Relaxed structures from a DFT study of Si on Al's site in GaAl7N8 (Cm)

They can include metastable forms and reference structures, such as a clean host or a free molecule. Learned potentials proposed many of the starting structures, and made any amorphous part.

A periodic cell (Al27Ga4N32Si, charge +1), relaxed in DD-RSH-CAM:
64
Lattice="-5.0094 -6.2314 -5.3961 5.0094 -6.2314 5.3961 -5.0098 -6.2314 5.3975" pbc="T T T"
Al -5.017 -7.795 -2.715
N -4.448 -6.133 -1.859
Al -7.52 -9.353 -1.801
N -4.386 -9.33 -1.835
Al -2.486 -9.344 -1.801
Al -2.493 -6.217 -1.814
Al -2.471 -3.129 -1.81
N -6.922 -12.455 0.011
Al -5.006 -12.464 0.006
N -6.977 -9.355 0.007
Ga -5.015 -9.347 0.002
N -1.902 -9.345 0.007
Al -0.004 -9.333 0.013
N -1.965 -6.229 -0.014
N -1.911 -3.117 -0.009
Ga -0.012 -0.018 0.005
Al -7.498 -10.909 0.922
N -4.377 -10.936 0.925
Al -2.49 -10.901 0.886
Al -2.505 -7.786 0.9
N 0.614 -7.817 0.918
N -4.401 -7.744 0.907
Al -2.498 -4.67 0.907
N 0.61 -4.643 0.92
N 0.615 -1.592 0.918
N 0.579 -10.876 1.03
N -6.913 -14.008 2.705
Al -5.003 -14.022 2.701
N -1.899 -14.026 2.699
N -6.891 -10.908 2.7
Al -4.997 -10.906 2.697
N -1.784 -10.901 2.699
Si -0.003 -10.903 2.699
Al -5.003 -7.785 2.699
N -1.899 -7.791 2.698
Al -0.007 -7.789 2.682
N -1.897 -4.67 2.701
Al 0.004 -4.671 2.702
N -4.364 -12.457 3.548
N 0.59 -9.442 3.502
N -4.418 -15.584 3.615
Al -2.474 -12.478 3.602
N -4.395 -9.352 3.587
Al -2.498 -9.331 3.599
N -4.387 -6.225 3.575
Al -2.485 -6.226 3.598
N 0.591 -6.249 3.599
Al 2.497 -6.234 3.591
Ga -5.011 -12.458 5.389
N -1.902 -12.461 5.397
Al -0.005 -12.443 5.408
Al -5.004 -9.352 5.393
Ga -0.013 -9.363 5.405
N -1.955 -9.349 5.394
N 3.054 -6.233 5.398
Al -2.501 -14.017 6.303
Al -2.508 -10.908 6.306
N 0.615 -10.935 6.322
Al -2.5 -7.786 6.302
N 0.609 -7.772 6.304
Al 2.505 -7.798 6.297
N -1.905 -14.025 8.102
N -1.904 -10.908 8.101
Al -0.002 -10.906 8.104

A periodic cell (Al27Ga4N32Si, charge -1), relaxed in DD-RSH-CAM:
64
Lattice="-5.0094 -6.2314 -5.3961 5.0094 -6.2314 5.3961 -5.0098 -6.2314 5.3975" pbc="T T T"
Al -5.014 -7.807 -2.709
N -4.365 -6.253 -1.886
N -4.384 -9.341 -1.824
Al -2.484 -9.34 -1.789
Al -2.477 -6.237 -1.813
Al -2.423 -3.096 -1.825
N -6.931 -12.446 0.04
N -6.986 -9.357 0.037
Ga -5.021 -9.324 0.018
N -1.916 -9.337 0.018
N -1.949 -6.224 -0.004
N -1.886 -3.123 -0.002
Ga -0.021 -12.441 0.085
Al -0.006 -9.358 0.083
N -4.393 -10.942 0.907
Al -2.501 -10.906 0.89
Al -2.529 -7.769 0.905
N 0.6 -7.786 0.899
N -4.416 -7.701 0.889
Al -2.47 -4.67 0.944
N 0.592 -4.645 0.93
N 0.593 -1.595 0.93
Al -7.565 -10.904 0.969
N 0.54 -10.875 1.106
Al -4.993 -14.061 2.673
N -6.888 -14.027 2.716
N -1.913 -14.034 2.709
N -6.87 -10.914 2.716
Al -4.992 -10.911 2.68
N -1.881 -10.901 2.68
N -1.903 -7.785 2.712
Al 0.012 -7.757 2.667
Al -4.982 -7.745 2.689
N -1.871 -4.666 2.746
Al 0.012 -4.668 2.722
Si -0.082 -10.862 3.081
N 0.748 -9.285 3.367
N -4.38 -12.471 3.527
Al -2.519 -15.584 3.628
Al -2.495 -12.468 3.606
N -4.419 -9.342 3.571
Al -2.522 -9.342 3.615
N -4.383 -6.228 3.642
Al -2.49 -6.222 3.632
N 0.596 -6.228 3.603
Al 2.503 -6.231 3.602
N -4.42 -15.586 3.667
Al -0.031 -12.29 5.334
Ga -0.094 -9.623 5.254
Ga -5.011 -12.456 5.369
N -1.952 -12.473 5.414
Al -4.987 -9.342 5.393
N -2.067 -9.316 5.43
Al -0.002 -6.274 5.413
N 3.033 -6.245 5.406
Al -2.511 -14.016 6.324
Al -2.527 -10.903 6.31
Al -2.518 -7.773 6.33
N 0.577 -7.844 6.274
Al 2.462 -7.824 6.291
N 0.701 -10.97 6.474
N -1.855 -13.984 8.1
N -1.901 -10.904 8.114
Al 0.015 -10.911 8.165

A periodic cell (Al27Ga4N32Si, net moment 1 μB), relaxed in DD-RSH-CAM:
64
Lattice="-5.0094 -6.2314 -5.3961 5.0094 -6.2314 5.3961 -5.0098 -6.2314 5.3975" pbc="T T T"
Al -5.009 -7.797 -2.711
N -4.445 -6.153 -1.869
N -4.383 -9.324 -1.834
Al -2.484 -9.35 -1.803
Al -2.492 -6.22 -1.819
Al -2.452 -3.146 -1.825
N -6.944 -12.453 0.008
N -6.982 -9.353 0.017
Ga -5.016 -9.361 0.003
N -1.908 -9.35 0.007
Al -0.007 -9.331 0.038
N -1.98 -6.223 -0.016
Ga -0.014 -6.237 0.029
N -1.898 -3.112 -0.014
N -4.385 -10.962 0.908
Al -7.5 -10.914 0.92
Al -2.5 -10.913 0.882
Al -2.519 -7.784 0.889
N -4.414 -7.737 0.886
Al -2.527 -4.651 0.893
N 0.591 -4.643 0.925
N 0.606 -1.591 0.915
N 0.572 -10.903 0.998
N 0.591 -7.821 0.971
N -6.91 -14.013 2.707
Al -4.991 -14.013 2.742
N -1.879 -14.029 2.722
N -6.868 -10.928 2.69
Al -4.986 -10.926 2.685
N -1.778 -10.908 2.697
Si 0.015 -10.93 2.671
Al -4.997 -7.783 2.681
N -1.936 -7.791 2.674
N -1.908 -4.663 2.696
Al 0.001 -4.658 2.7
Al -0.026 -7.812 2.811
N 0.668 -9.526 3.418
N -4.389 -6.218 3.547
N -4.418 -15.584 3.64
Al -2.514 -15.584 3.607
Al -2.473 -12.479 3.613
N -4.362 -12.449 3.593
N -4.403 -9.357 3.568
Al -2.501 -9.325 3.602
Al -2.488 -6.231 3.59
N 0.628 -6.189 3.577
Al 2.509 -6.224 3.587
Ga -0.056 -9.207 5.319
N -1.908 -12.466 5.408
Al -0.009 -12.413 5.403
Al -4.99 -9.356 5.384
N -2.029 -9.374 5.41
Ga -5.017 -6.252 5.376
Al -0.003 -6.322 5.366
N 3.067 -6.235 5.393
Al -2.523 -14.02 6.32
Al -2.523 -10.917 6.317
N 0.589 -10.872 6.282
Al -2.508 -7.792 6.296
Al 2.528 -7.793 6.316
N 0.673 -7.737 6.417
N -1.892 -14.024 8.103
N -1.888 -10.902 8.098
Al 0.007 -10.882 8.075
